Relaxed structures from a DFT study of the reaction O-H* + SiPh(OMe)3 → O-SiPh(OMe)2* + MeOH (first ligand exchange) on amorphous SiO2 with 4.1 OH per nm²

They can include metastable forms and reference structures, such as a clean host or a free molecule. Learned potentials proposed many of the starting structures, and made any amorphous part.

A slab (C9H26O63Si30), relaxed in r2SCAN+rVV10 with the first 34 atoms held:
128
Lattice="12.0481 0 0 -0.1842 12.0409 0 0 0 30" pbc="T T F"
H 6.495 8.504 6
H 1.397 2.37 6.221
H 5.891 4.253 6.189
H 11.44 11.547 6.235
O 0.269 11.591 6.618
O 0.771 2.226 6.933
O 8.161 3.645 7.092
H 10.633 4.226 7.212
Si 6.606 3.958 7.436
Si 6.571 8.685 7.449
Si 0.771 0.764 7.654
O 7.192 10.182 7.744
H 2.94 4.14 7.884
Si 9.444 3.98 8.027
O 5.941 2.668 8.148
O 7.549 7.546 8.092
O 5.076 8.57 8.086
O 2.237 0.405 8.21
O 6.488 5.182 8.481
O 9.145 0.083 8.704
O 11.695 0.874 8.784
O 9.067 5.368 8.81
O 3.884 10.753 8.875
O 9.703 2.679 8.951
Si 7.654 6.183 8.968
Si 7.948 10.878 9.001
Si 3.326 0.06 9.346
Si 10.2 1.178 9.301
Si 4.285 9.267 9.312
O 8.806 9.659 9.647
O 2.968 8.441 9.835
O 6.863 11.426 10.101
O 5.329 9.28 10.562
O 2.308 11.819 10.685
Si 3.011 4.293 9.327
O 3.007 5.889 9.463
O 4.471 1.163 9.66
Si 5.363 2.515 9.669
O 4.38 3.745 9.99
O 1.796 3.585 10.132
O 7.317 6.415 10.537
Si 2.845 7.022 10.57
O 6.517 2.616 10.82
O 10.35 1.102 10.902
Si 9.192 9.469 11.218
O 1.397 6.807 11.27
O 11.715 3.302 11.529
O 10.674 9.993 11.519
Si 1.283 3.316 11.648
O 4.127 7.028 11.579
O 8.995 7.955 11.713
Si 7.108 11.49 11.705
O 9.03 3.188 11.764
Si 10.446 2.38 11.902
Si 4.956 8.4 11.909
O 7.97 0.859 12.042
Si 7.607 2.431 12.011
Si 7.649 7.079 11.967
Si 1.997 0.28 12.137
O 8.17 10.354 12.103
O 1.919 1.91 12.182
O 0.331 11.769 12.38
O 6.4 7.994 12.492
O 1.699 4.584 12.603
Si 1.178 6.126 12.731
O 5.864 11.332 12.731
O 3.965 9.263 12.844
Si 11.416 10.57 12.833
O 7.93 6.052 13.177
O 11.717 6.133 13.339
O 2.765 11.635 13.268
O 10.724 1.855 13.392
O 0.212 9.308 13.387
O 7.137 2.75 13.529
H 3.897 2.429 13.581
O 1.966 7.174 13.706
Si 3.367 10.28 13.95
O 10.363 11.237 13.895
H 4.028 4.087 14.215
Si 1.171 8.443 14.374
Si 5.963 11.275 14.38
Si 10.354 0.722 14.484
C 3.823 3.046 14.475
H 8.035 10.436 14.568
Si 8.242 6.47 14.731
O 9.713 7.183 14.744
Si 11.199 6.578 14.834
O 8.799 0.979 14.854
Si 7.417 1.854 14.886
O 2.281 9.501 14.88
O 7.135 10.251 14.861
O 4.573 10.684 14.933
O 6.27 0.717 14.971
O 2.496 2.916 15
H 7.038 8.351 15.124
H 4.572 2.703 15.193
O 7.126 7.419 15.379
O 0.158 7.729 15.429
O 8.351 5.127 15.65
O 11.339 0.862 15.751
O 11.089 5.291 15.817
H 11.777 1.714 15.912
H 11.771 4.596 15.929
H 9.275 4.946 15.902
H 2.989 0.455 15.988
H 7.544 3.722 16.049
O 7.288 2.785 16.178
Si 2.265 3.149 16.594
O 0.592 3.24 16.668
C 2.709 0.541 17.04
H 1.306 5.942 17.006
H 1.692 0.163 17.168
C 3.062 4.694 17.192
C 2.374 5.913 17.194
C 4.441 4.708 17.449
C 3.039 7.11 17.43
H 2.488 8.044 17.43
O 2.803 1.9 17.477
H 5.001 3.779 17.459
H 3.214 11.989 17.639
C 5.11 5.905 17.667
C 4.411 7.108 17.651
H 10.947 3.145 17.832
H 6.181 5.906 17.832
H 4.94 8.041 17.802
C -0.024 3.213 17.976
H 0.324 2.347 18.538
H 0.215 4.127 18.523

A slab (C9H26O63Si30), relaxed in r2SCAN+rVV10 with the first 34 atoms held:
128
Lattice="12.0481 0 0 -0.1842 12.0409 0 0 0 30" pbc="T T F"
H 6.495 8.504 6
H 1.397 2.37 6.221
H 5.891 4.253 6.189
H 11.44 11.547 6.235
O 0.269 11.591 6.618
O 0.771 2.226 6.933
O 8.161 3.645 7.092
H 10.633 4.226 7.212
Si 6.606 3.958 7.436
Si 6.571 8.685 7.449
Si 0.771 0.764 7.654
O 7.192 10.182 7.744
H 2.94 4.14 7.884
Si 9.444 3.98 8.027
O 5.941 2.668 8.148
O 7.549 7.546 8.092
O 5.076 8.57 8.086
O 2.237 0.405 8.21
O 6.488 5.182 8.481
O 9.145 0.083 8.704
O 11.695 0.874 8.784
O 9.067 5.368 8.81
O 3.884 10.753 8.875
O 9.703 2.679 8.951
Si 7.654 6.183 8.968
Si 7.948 10.878 9.001
Si 3.326 0.06 9.346
Si 10.2 1.178 9.301
Si 4.285 9.267 9.312
O 8.806 9.659 9.647
O 2.968 8.441 9.835
O 6.863 11.426 10.101
O 5.329 9.28 10.562
O 2.308 11.819 10.685
Si 3.01 4.294 9.328
O 3.01 5.89 9.462
O 4.472 1.164 9.661
Si 5.364 2.516 9.669
O 4.378 3.744 9.991
O 1.796 3.586 10.14
O 7.319 6.417 10.536
Si 2.842 7.021 10.572
O 6.525 2.628 10.811
O 10.341 1.087 10.902
Si 9.202 9.473 11.214
O 1.397 6.789 11.27
O 10.691 9.987 11.493
O 11.722 3.259 11.552
O 4.13 7.029 11.575
Si 1.289 3.31 11.656
O 8.998 7.96 11.714
Si 7.108 11.488 11.705
O 9.041 3.175 11.784
Si 10.446 2.348 11.922
Si 4.958 8.402 11.909
O 7.956 0.862 12.041
Si 7.605 2.435 12.011
Si 7.655 7.082 11.965
Si 2.011 0.286 12.139
O 8.186 10.364 12.103
O 1.958 1.922 12.211
O 0.329 11.801 12.361
O 6.402 7.992 12.493
O 1.674 4.578 12.621
Si 1.161 6.13 12.743
O 5.868 11.317 12.73
O 3.968 9.261 12.848
Si 11.445 10.57 12.799
O 7.938 6.045 13.167
O 11.699 6.167 13.339
O 0.28 9.332 13.334
O 2.762 11.628 13.27
O 10.717 1.808 13.413
O 7.122 2.763 13.523
H 3.994 4.757 13.499
O 1.964 7.179 13.698
O 10.377 11.206 13.866
H 5.687 4.916 13.996
Si 3.369 10.28 13.957
C 4.662 5.171 14.258
H 4.549 6.258 14.273
Si 1.186 8.456 14.37
Si 5.954 11.277 14.382
Si 10.293 0.662 14.476
H 8.019 10.409 14.53
Si 8.25 6.45 14.727
O 9.697 7.194 14.746
O 8.741 0.942 14.812
H 2.416 2.787 14.826
Si 11.197 6.625 14.844
Si 7.378 1.854 14.873
H 0.648 2.964 14.887
O 2.297 9.498 14.893
O 7.129 10.259 14.871
O 4.574 10.677 14.94
O 6.222 0.731 14.951
H 7.035 8.313 15.147
C 1.574 3.101 15.446
O 7.105 7.373 15.374
O 0.13 7.803 15.406
O 4.382 4.608 15.536
O 8.384 5.092 15.616
O 11.212 0.742 15.804
O 1.683 4.493 15.785
O 11.175 5.351 15.849
H 9.292 4.934 15.928
H 0.03 4.994 16.018
H 7.54 3.702 16.072
O 7.321 2.755 16.189
H 1.545 2.487 16.35
H 10.972 1.37 16.487
Si 3.115 4.994 16.474
O 2.86 6.594 16.618
H 4.822 7.317 16.692
H 3.527 8.471 17.08
C 3.86 7.441 17.196
H 5.088 2.965 17.407
C 3.395 4.122 18.074
C 4.413 3.173 18.23
H 3.983 7.219 18.26
H 1.758 5.12 19.066
C 2.549 4.382 19.161
C 4.573 2.5 19.436
H 5.364 1.766 19.541
C 2.712 3.713 20.367
C 3.724 2.768 20.503
H 2.054 3.927 21.2
H 3.851 2.243 21.442

A slab (C9H26O63Si30), relaxed in r2SCAN+rVV10 with the first 34 atoms held:
128
Lattice="12.0481 0 0 -0.1842 12.0409 0 0 0 30" pbc="T T F"
H 6.495 8.504 6
H 1.397 2.37 6.221
H 5.891 4.253 6.189
H 11.44 11.547 6.235
O 0.269 11.591 6.618
O 0.771 2.226 6.933
O 8.161 3.645 7.092
H 10.633 4.226 7.212
Si 6.606 3.958 7.436
Si 6.571 8.685 7.449
Si 0.771 0.764 7.654
O 7.192 10.182 7.744
H 2.94 4.14 7.884
Si 9.444 3.98 8.027
O 5.941 2.668 8.148
O 7.549 7.546 8.092
O 5.076 8.57 8.086
O 2.237 0.405 8.21
O 6.488 5.182 8.481
O 9.145 0.083 8.704
O 11.695 0.874 8.784
O 9.067 5.368 8.81
O 3.884 10.753 8.875
O 9.703 2.679 8.951
Si 7.654 6.183 8.968
Si 7.948 10.878 9.001
Si 3.326 0.06 9.346
Si 10.2 1.178 9.301
Si 4.285 9.267 9.312
O 8.806 9.659 9.647
O 2.968 8.441 9.835
O 6.863 11.426 10.101
O 5.329 9.28 10.562
O 2.308 11.819 10.685
Si 3.023 4.297 9.329
O 3.018 5.893 9.467
O 4.47 1.166 9.662
Si 5.369 2.513 9.673
O 4.393 3.751 9.99
O 1.816 3.587 10.146
O 7.314 6.409 10.538
Si 2.841 7.023 10.576
O 6.517 2.611 10.833
O 10.357 1.092 10.9
Si 9.192 9.466 11.215
O 1.393 6.79 11.271
O 11.722 3.292 11.513
O 10.679 9.98 11.503
O 4.12 7.039 11.589
O 9.045 3.19 11.726
Si 1.288 3.318 11.655
O 8.996 7.95 11.705
Si 7.112 11.492 11.705
Si 10.453 2.376 11.892
Si 4.955 8.408 11.912
O 7.987 0.856 12.038
Si 7.633 2.429 12.006
Si 7.65 7.08 11.964
Si 1.993 0.28 12.135
O 8.166 10.347 12.1
O 1.915 1.911 12.202
O 0.324 11.771 12.367
O 6.399 7.992 12.488
O 1.67 4.579 12.628
Si 1.167 6.128 12.744
O 5.866 11.353 12.729
Si 11.41 10.57 12.817
O 3.982 9.276 12.859
H 5.369 4.789 13.188
O 7.928 6.061 13.182
H 4.483 2.48 13.301
O 2.756 11.638 13.27
O 10.713 1.861 13.389
O 11.711 6.136 13.365
O 0.209 9.321 13.393
O 7.218 2.763 13.533
O 1.955 7.197 13.694
O 10.336 11.231 13.855
C 4.174 3.217 14.033
C 4.673 4.513 13.971
Si 3.371 10.295 13.96
Si 1.168 8.46 14.378
Si 5.963 11.309 14.381
Si 10.364 0.708 14.47
H 8.041 10.487 14.588
Si 8.234 6.514 14.732
O 9.708 7.223 14.737
O 8.823 0.971 14.883
Si 7.453 1.871 14.897
C 4.286 5.452 14.919
H 4.686 6.458 14.883
Si 11.189 6.603 14.852
O 2.292 9.501 14.885
O 7.137 10.285 14.86
O 4.572 10.724 14.937
O 6.285 0.753 14.961
C 3.286 2.859 15.036
H 2.918 1.838 15.08
H 7.071 8.43 15.109
O 7.113 7.487 15.337
O 0.168 7.739 15.441
O 11.4 0.78 15.696
O 8.317 5.188 15.67
H 9.235 5.014 15.948
C 3.398 5.092 15.925
O 11.04 5.345 15.862
H 11.781 1.628 15.971
C 2.879 3.792 16.001
H 11.679 4.623 16.037
H 7.529 3.749 16.061
O 7.361 2.794 16.196
H 3.122 5.833 16.668
O 0.216 3.211 16.884
H 10.286 2.867 17.361
Si 1.811 3.236 17.393
H 4.166 1.491 17.455
O 2.12 1.706 17.814
C 11.232 3.011 17.883
H 0.863 5.842 17.962
H 3.337 0.119 18.22
C 3.404 1.205 18.186
H 11.454 2.122 18.474
H 11.165 3.885 18.53
O 1.91 4.183 18.709
C 1.461 5.527 18.824
H 2.319 6.194 18.919
H 3.69 1.581 19.17
H 0.848 5.616 19.722

A slab (C9H26O63Si30), relaxed in r2SCAN+rVV10 with the first 34 atoms held:
128
Lattice="12.0481 0 0 -0.1842 12.0409 0 0 0 30" pbc="T T F"
H 6.495 8.504 6
H 1.397 2.37 6.221
H 5.891 4.253 6.189
H 11.44 11.547 6.236
O 0.269 11.59 6.618
O 0.771 2.226 6.933
O 8.161 3.645 7.092
H 10.634 4.226 7.212
Si 6.606 3.958 7.436
Si 6.571 8.685 7.449
Si 0.771 0.764 7.654
O 7.192 10.182 7.744
H 2.94 4.14 7.884
Si 9.444 3.98 8.027
O 5.941 2.668 8.148
O 7.549 7.546 8.092
O 5.076 8.57 8.086
O 2.237 0.405 8.21
O 6.488 5.182 8.481
O 9.145 0.083 8.704
O 11.695 0.874 8.784
O 9.067 5.368 8.81
O 3.884 10.753 8.875
O 9.703 2.679 8.951
Si 7.654 6.183 8.968
Si 7.948 10.878 9
Si 3.326 0.06 9.346
Si 10.2 1.178 9.301
Si 4.285 9.267 9.312
O 8.806 9.659 9.647
O 2.968 8.441 9.835
O 6.863 11.426 10.101
O 5.329 9.28 10.562
O 2.308 11.819 10.685
Si 3.01 4.292 9.329
O 2.999 5.887 9.464
O 4.47 1.166 9.663
Si 5.365 2.517 9.669
O 4.382 3.749 9.99
O 1.804 3.575 10.143
O 7.321 6.415 10.537
Si 2.839 7.021 10.572
O 6.524 2.632 10.813
O 10.353 1.087 10.902
Si 9.195 9.478 11.218
O 1.392 6.797 11.273
O 11.73 3.259 11.549
O 10.678 10.003 11.515
O 4.127 7.028 11.574
Si 1.294 3.308 11.66
O 9.003 7.961 11.706
Si 7.107 11.494 11.705
O 9.053 3.18 11.761
Si 10.454 2.35 11.922
Si 4.959 8.397 11.905
O 7.969 0.865 12.018
Si 7.622 2.437 11.998
Si 7.662 7.085 11.962
Si 2.006 0.282 12.138
O 8.168 10.357 12.104
O 1.955 1.915 12.216
O 0.333 11.786 12.38
O 6.403 7.988 12.486
O 1.679 4.58 12.616
Si 1.169 6.125 12.742
O 5.863 11.346 12.733
O 3.974 9.261 12.846
Si 11.417 10.583 12.83
H 4.668 3.398 13.158
O 7.945 6.061 13.174
O 2.761 11.629 13.274
O 10.71 1.824 13.419
O 11.718 6.138 13.369
O 0.224 9.327 13.386
O 7.153 2.77 13.509
H 5.457 5.664 13.74
O 1.966 7.187 13.694
Si 3.372 10.275 13.949
O 10.374 11.237 13.901
C 4.322 3.876 14.066
C 4.759 5.153 14.39
Si 1.172 8.449 14.37
Si 5.944 11.315 14.384
Si 10.284 0.707 14.512
H 3.109 2.212 14.65
Si 8.256 6.502 14.726
O 9.723 7.215 14.729
H 8.03 10.548 14.655
O 8.704 0.912 14.786
Si 7.378 1.87 14.869
C 3.439 3.212 14.906
Si 11.203 6.595 14.865
O 2.292 9.493 14.883
O 7.125 10.312 14.889
O 4.568 10.69 14.937
O 6.187 0.773 14.952
H 7.094 8.417 15.106
O 7.134 7.474 15.335
O 0.175 7.744 15.441
C 4.301 5.781 15.544
O 8.342 5.167 15.653
H 4.657 6.773 15.791
O 11.036 0.901 15.908
H 9.263 4.983 15.922
O 11.053 5.336 15.861
H 11.992 1.065 16.039
H 7.549 3.736 16.04
C 2.961 3.829 16.067
O 7.329 2.79 16.171
H 11.756 4.791 16.286
H 3.343 0.438 16.45
C 3.403 5.125 16.373
H 1.704 11.459 16.404
O 1.505 1.42 16.615
C 2.346 0.287 16.872
Si 1.862 2.917 17.213
O 0.428 3.7 17.338
H 3.048 5.62 17.272
H 2.426 0.11 17.946
H 10.923 2.428 17.889
H 4.506 3.009 18.223
C 11.454 3.3 18.273
H 10.763 4.135 18.376
O 2.482 2.782 18.708
C 3.865 2.652 19.034
H 4.102 1.607 19.24
H 11.9 3.079 19.243
H 4.062 3.243 19.928

A slab (H12O60Si29), relaxed in r2SCAN+rVV10 with the first 34 atoms held:
101
Lattice="12.0481 0 0 -0.1842 12.0409 0 0 0 30" pbc="T T F"
H 6.495 8.504 6
H 1.397 2.37 6.221
H 5.891 4.253 6.189
H 11.44 11.547 6.236
O 0.269 11.59 6.618
O 0.771 2.226 6.933
O 8.161 3.645 7.092
H 10.634 4.226 7.212
Si 6.606 3.958 7.436
Si 6.571 8.685 7.449
Si 0.771 0.764 7.654
O 7.192 10.182 7.744
H 2.94 4.14 7.884
Si 9.444 3.98 8.027
O 5.941 2.668 8.148
O 7.549 7.546 8.092
O 5.076 8.57 8.086
O 2.237 0.405 8.21
O 6.488 5.182 8.481
O 9.145 0.083 8.704
O 11.695 0.874 8.784
O 9.067 5.368 8.81
O 3.884 10.753 8.875
O 9.703 2.679 8.951
Si 7.654 6.183 8.968
Si 7.948 10.878 9
Si 3.326 0.06 9.346
Si 10.2 1.178 9.301
Si 4.285 9.267 9.312
O 8.806 9.659 9.647
O 2.968 8.441 9.835
O 6.863 11.426 10.101
O 5.329 9.28 10.562
O 2.308 11.819 10.685
Si 3.013 4.295 9.331
O 3.012 5.891 9.46
O 4.471 1.164 9.66
Si 5.366 2.515 9.669
O 4.383 3.746 9.988
O 1.805 3.598 10.161
O 7.319 6.42 10.535
Si 2.852 7.02 10.572
O 6.533 2.625 10.805
O 10.348 1.09 10.902
Si 9.199 9.471 11.214
O 1.41 6.786 11.282
O 10.689 9.987 11.494
O 11.729 3.267 11.559
O 4.135 7.028 11.576
Si 1.296 3.31 11.675
O 8.999 7.959 11.714
Si 7.108 11.489 11.705
O 9.046 3.175 11.783
Si 10.452 2.351 11.922
Si 4.96 8.402 11.911
O 7.959 0.862 12.042
Si 7.608 2.436 12.009
Si 7.652 7.084 11.963
Si 2.015 0.283 12.142
O 8.186 10.364 12.101
O 1.953 1.916 12.22
O 0.339 11.782 12.369
O 6.407 8 12.491
O 1.683 4.573 12.653
Si 1.177 6.123 12.749
O 5.867 11.313 12.725
O 3.963 9.256 12.846
Si 11.432 10.571 12.803
O 7.932 6.047 13.166
O 2.77 11.625 13.269
O 10.725 1.807 13.41
O 11.712 6.155 13.351
O 0.237 9.312 13.356
O 7.122 2.77 13.516
O 1.965 7.171 13.724
O 10.37 11.217 13.867
Si 3.375 10.279 13.956
Si 1.181 8.461 14.367
Si 5.956 11.281 14.378
Si 10.29 0.677 14.48
H 8.027 10.43 14.523
Si 8.239 6.461 14.72
O 9.702 7.191 14.733
O 8.739 0.958 14.817
Si 11.198 6.631 14.836
O 6.219 0.737 14.94
Si 7.371 1.864 14.867
O 2.29 9.502 14.885
O 7.14 10.273 14.866
O 4.581 10.67 14.937
H 7.029 8.333 15.14
O 7.115 7.396 15.371
O 0.157 7.772 15.429
O 8.371 5.109 15.619
O 11.202 0.77 15.813
O 11.135 5.354 15.859
H 9.267 4.964 15.961
H 7.54 3.709 16.059
O 7.302 2.769 16.179
H 11.925 5.098 16.337
H 10.855 1.258 16.561

A slab (C8H22O62Si30), relaxed in r2SCAN+rVV10 with the first 34 atoms held:
122
Lattice="12.0481 0 0 -0.1842 12.0409 0 0 0 30" pbc="T T F"
H 6.495 8.504 6
H 1.397 2.37 6.221
H 5.891 4.253 6.189
H 11.44 11.547 6.235
O 0.269 11.591 6.618
O 0.771 2.226 6.933
O 8.161 3.645 7.092
H 10.633 4.226 7.212
Si 6.606 3.958 7.436
Si 6.571 8.685 7.449
Si 0.771 0.764 7.654
O 7.192 10.182 7.744
H 2.94 4.14 7.884
Si 9.444 3.98 8.027
O 5.941 2.668 8.148
O 7.549 7.546 8.092
O 5.076 8.57 8.086
O 2.237 0.405 8.21
O 6.488 5.182 8.481
O 9.145 0.083 8.704
O 11.695 0.874 8.784
O 9.067 5.368 8.81
O 3.884 10.753 8.875
O 9.703 2.679 8.951
Si 7.654 6.183 8.968
Si 7.948 10.878 9.001
Si 3.326 0.06 9.346
Si 10.2 1.178 9.301
Si 4.285 9.267 9.312
O 8.806 9.659 9.647
O 2.968 8.441 9.835
O 6.863 11.426 10.101
O 5.329 9.28 10.562
O 2.308 11.819 10.685
Si 3.013 4.29 9.327
O 3.007 5.886 9.458
O 4.471 1.164 9.661
Si 5.364 2.516 9.669
O 4.383 3.748 9.988
O 1.805 3.571 10.137
O 7.319 6.418 10.537
Si 2.845 7.019 10.566
O 6.52 2.625 10.817
O 10.343 1.094 10.902
Si 9.194 9.475 11.217
O 1.393 6.792 11.257
O 11.724 3.276 11.535
O 10.678 9.996 11.513
O 4.127 7.027 11.574
Si 1.293 3.307 11.654
O 8.994 7.961 11.718
Si 7.105 11.491 11.705
O 9.033 3.187 11.765
Si 10.444 2.368 11.907
Si 4.954 8.399 11.908
O 7.955 0.865 12.043
Si 7.605 2.438 12.012
Si 7.65 7.084 11.965
Si 2.007 0.28 12.141
O 8.176 10.363 12.103
O 1.942 1.915 12.217
O 0.334 11.779 12.373
O 6.398 7.991 12.494
O 1.692 4.579 12.606
Si 1.177 6.122 12.724
O 5.861 11.318 12.726
O 3.962 9.26 12.844
Si 11.421 10.578 12.825
O 7.937 6.05 13.172
O 11.712 6.133 13.33
O 2.764 11.627 13.272
O 10.707 1.844 13.399
O 0.215 9.317 13.383
O 7.135 2.766 13.53
O 1.958 7.188 13.681
O 10.373 11.233 13.896
Si 3.368 10.276 13.955
H 3.985 2.518 14.435
Si 1.173 8.45 14.365
Si 5.954 11.276 14.378
Si 10.322 0.708 14.487
H 5.481 4.475 14.629
H 8.033 10.463 14.578
Si 8.256 6.456 14.725
O 8.758 0.946 14.817
Si 11.222 6.576 14.829
O 9.728 7.156 14.754
O 6.231 0.73 14.942
Si 7.396 1.849 14.879
O 2.287 9.491 14.884
O 7.134 10.263 14.867
O 4.575 10.672 14.936
C 3.66 3.398 14.979
C 4.504 4.497 15.099
H 7.057 8.342 15.127
H 1.734 2.577 15.431
O 7.139 7.406 15.374
O 0.168 7.731 15.426
C 2.393 3.434 15.548
O 8.351 5.105 15.633
O 11.271 0.852 15.776
O 11.221 5.276 15.808
C 4.099 5.617 15.816
H 9.259 4.884 15.892
H 4.77 6.463 15.917
H 7.526 3.692 16.089
H 11.339 1.737 16.183
O 7.315 2.746 16.196
C 1.958 4.563 16.256
C 2.838 5.647 16.395
Si 0.245 4.66 16.905
H 2.525 6.522 16.955
O 11.648 3.175 17.216
H 1.102 2.13 18.225
O 0.239 5.59 18.233
H 10.717 6.952 18.198
C 0.066 2.447 18.368
H 11.481 1.569 18.478
C 11.092 6.121 18.8
H 10.312 5.358 18.881
H -0.005 3.066 19.263
H 11.33 6.489 19.797

A slab (C8H22O62Si30), relaxed in r2SCAN+rVV10 with the first 34 atoms held:
122
Lattice="12.0481 0 0 -0.1842 12.0409 0 0 0 30" pbc="T T F"
H 6.495 8.504 6
H 1.397 2.37 6.221
H 5.891 4.253 6.189
H 11.44 11.547 6.235
O 0.269 11.591 6.618
O 0.771 2.226 6.933
O 8.161 3.645 7.092
H 10.633 4.226 7.212
Si 6.606 3.958 7.436
Si 6.571 8.685 7.449
Si 0.771 0.764 7.654
O 7.192 10.182 7.744
H 2.94 4.14 7.884
Si 9.444 3.98 8.027
O 5.941 2.668 8.148
O 7.549 7.546 8.092
O 5.076 8.57 8.086
O 2.237 0.405 8.21
O 6.488 5.182 8.481
O 9.145 0.083 8.704
O 11.695 0.874 8.784
O 9.067 5.368 8.81
O 3.884 10.753 8.875
O 9.703 2.679 8.951
Si 7.654 6.183 8.968
Si 7.948 10.878 9.001
Si 3.326 0.06 9.346
Si 10.2 1.178 9.301
Si 4.285 9.267 9.312
O 8.806 9.659 9.647
O 2.968 8.441 9.835
O 6.863 11.426 10.101
O 5.329 9.28 10.562
O 2.308 11.819 10.685
Si 3.014 4.291 9.327
O 3.013 5.887 9.455
O 4.471 1.164 9.661
Si 5.364 2.515 9.67
O 4.383 3.747 9.988
O 1.804 3.577 10.139
O 7.319 6.418 10.537
Si 2.847 7.018 10.564
O 6.519 2.625 10.818
O 10.343 1.094 10.902
Si 9.194 9.475 11.217
O 1.395 6.789 11.253
O 11.724 3.276 11.536
O 10.679 9.996 11.511
O 4.127 7.027 11.575
Si 1.292 3.309 11.655
O 8.995 7.961 11.718
Si 7.105 11.491 11.706
O 9.034 3.187 11.765
Si 10.444 2.368 11.907
Si 4.954 8.4 11.908
O 7.956 0.864 12.042
Si 7.606 2.437 12.012
Si 7.649 7.084 11.965
Si 2.006 0.281 12.14
O 8.176 10.363 12.103
O 1.942 1.915 12.216
O 0.333 11.78 12.372
O 6.398 7.992 12.494
O 1.691 4.579 12.61
Si 1.176 6.123 12.721
O 5.861 11.318 12.727
O 3.963 9.26 12.845
Si 11.421 10.578 12.823
O 7.935 6.051 13.173
O 11.71 6.138 13.323
O 2.763 11.628 13.272
O 10.705 1.843 13.4
O 0.215 9.317 13.381
O 7.138 2.765 13.53
O 1.958 7.19 13.677
O 10.373 11.231 13.894
Si 3.367 10.277 13.955
H 3.967 2.453 14.438
Si 1.173 8.45 14.363
Si 5.953 11.277 14.378
Si 10.322 0.706 14.486
H 5.465 4.41 14.603
H 8.031 10.462 14.58
Si 8.254 6.457 14.726
O 8.758 0.942 14.817
Si 11.221 6.576 14.824
O 9.727 7.156 14.754
O 6.231 0.731 14.943
Si 7.398 1.847 14.88
O 2.286 9.492 14.883
O 7.132 10.263 14.868
O 4.573 10.675 14.937
C 3.644 3.34 14.972
C 4.491 4.438 15.077
H 7.054 8.341 15.132
H 1.721 2.525 15.443
O 7.138 7.406 15.378
O 0.168 7.73 15.424
C 2.38 3.383 15.546
O 8.348 5.105 15.633
O 11.271 0.85 15.775
O 11.221 5.273 15.797
C 4.091 5.567 15.783
H 9.255 4.875 15.884
H 4.763 6.413 15.874
H 7.525 3.69 16.09
H 11.333 1.733 16.186
O 7.32 2.743 16.197
C 1.95 4.521 16.243
C 2.833 5.604 16.368
Si 0.24 4.647 16.894
H 2.524 6.485 16.922
O 11.618 3.176 17.218
O 0.254 5.589 18.214
H 10.84 7.061 18.196
H 11.51 1.526 18.427
H 1.07 2.283 18.371
C -0.006 2.474 18.401
H 10.284 5.466 18.759
C 11.122 6.17 18.763
H 11.801 3.056 19.291
H 11.336 6.459 19.791

A slab (C8H22O62Si30), relaxed in r2SCAN+rVV10 with the first 34 atoms held:
122
Lattice="12.0481 0 0 -0.1842 12.0409 0 0 0 30" pbc="T T F"
H 6.495 8.504 6
H 1.397 2.37 6.221
H 5.891 4.253 6.189
H 11.44 11.547 6.235
O 0.269 11.591 6.618
O 0.771 2.226 6.933
O 8.161 3.645 7.092
H 10.633 4.226 7.212
Si 6.606 3.958 7.436
Si 6.571 8.685 7.449
Si 0.771 0.764 7.654
O 7.192 10.182 7.744
H 2.94 4.14 7.884
Si 9.444 3.98 8.027
O 5.941 2.668 8.148
O 7.549 7.546 8.092
O 5.076 8.57 8.086
O 2.237 0.405 8.21
O 6.488 5.182 8.481
O 9.145 0.083 8.704
O 11.695 0.874 8.784
O 9.067 5.368 8.81
O 3.884 10.753 8.875
O 9.703 2.679 8.951
Si 7.654 6.183 8.968
Si 7.948 10.878 9.001
Si 3.326 0.06 9.346
Si 10.2 1.178 9.301
Si 4.285 9.267 9.312
O 8.806 9.659 9.647
O 2.968 8.441 9.835
O 6.863 11.426 10.101
O 5.329 9.28 10.562
O 2.308 11.819 10.685
Si 3.014 4.291 9.326
O 3.008 5.886 9.458
O 4.471 1.166 9.662
Si 5.364 2.517 9.669
O 4.385 3.751 9.988
O 1.809 3.563 10.131
O 7.339 6.408 10.547
Si 2.837 7.019 10.564
O 6.52 2.636 10.816
O 10.351 1.092 10.901
O 1.38 6.79 11.242
Si 9.186 9.48 11.221
O 11.733 3.269 11.532
O 10.673 10 11.505
Si 1.3 3.304 11.649
O 4.114 7.03 11.579
O 9.049 3.197 11.736
O 8.998 7.968 11.733
Si 7.102 11.502 11.707
Si 10.451 2.368 11.901
Si 4.95 8.398 11.907
O 7.97 0.874 12.015
Si 7.625 2.446 11.991
Si 7.656 7.085 11.976
Si 2.002 0.279 12.137
O 8.16 10.363 12.103
O 1.95 1.914 12.218
O 0.325 11.785 12.353
O 6.393 7.986 12.482
O 1.695 4.579 12.594
Si 1.157 6.116 12.707
O 5.852 11.376 12.732
Si 11.429 10.573 12.811
O 3.979 9.265 12.857
O 7.936 6.087 13.218
O 11.694 6.116 13.314
O 2.742 11.617 13.274
O 10.692 1.85 13.4
O 0.228 9.315 13.364
O 7.191 2.778 13.518
O 1.942 7.176 13.667
O 10.398 11.221 13.895
Si 3.357 10.272 13.96
H 4.271 2.634 14.111
H 5.635 4.688 14.151
Si 1.155 8.432 14.359
Si 5.921 11.362 14.384
Si 10.337 0.694 14.475
C 3.943 3.489 14.69
C 4.715 4.646 14.722
O 8.747 0.848 14.761
Si 8.167 6.548 14.776
H 8.018 10.804 14.825
Si 7.455 1.855 14.86
Si 11.281 6.44 14.872
O 9.741 6.855 14.946
O 2.283 9.466 14.882
O 7.141 10.407 14.893
O 4.556 10.72 14.934
O 6.212 0.818 14.954
H 7.251 8.691 15.007
H 2.127 2.546 15.317
O 7.24 7.752 15.269
C 2.739 3.442 15.38
O 0.141 7.707 15.407
C 4.304 5.738 15.481
H 4.899 6.647 15.498
O 11.257 0.845 15.778
O 11.544 5.137 15.782
O 7.747 5.332 15.789
H 7.745 3.708 16.034
C 2.295 4.541 16.128
H 11.436 1.728 16.158
O 7.562 2.755 16.167
H 6.918 5.518 16.247
C 3.108 5.68 16.186
Si 0.599 4.56 16.841
H 2.787 6.538 16.768
O 0.057 3.036 17.152
H 1.715 2.07 17.979
C 0.67 2.283 18.213
O 0.615 5.476 18.18
H 11.203 6.948 18.208
H 0.125 1.346 18.307
H 10.647 5.338 18.726
C 11.485 6.041 18.749
H 0.614 2.837 19.151
H 11.702 6.3 19.784
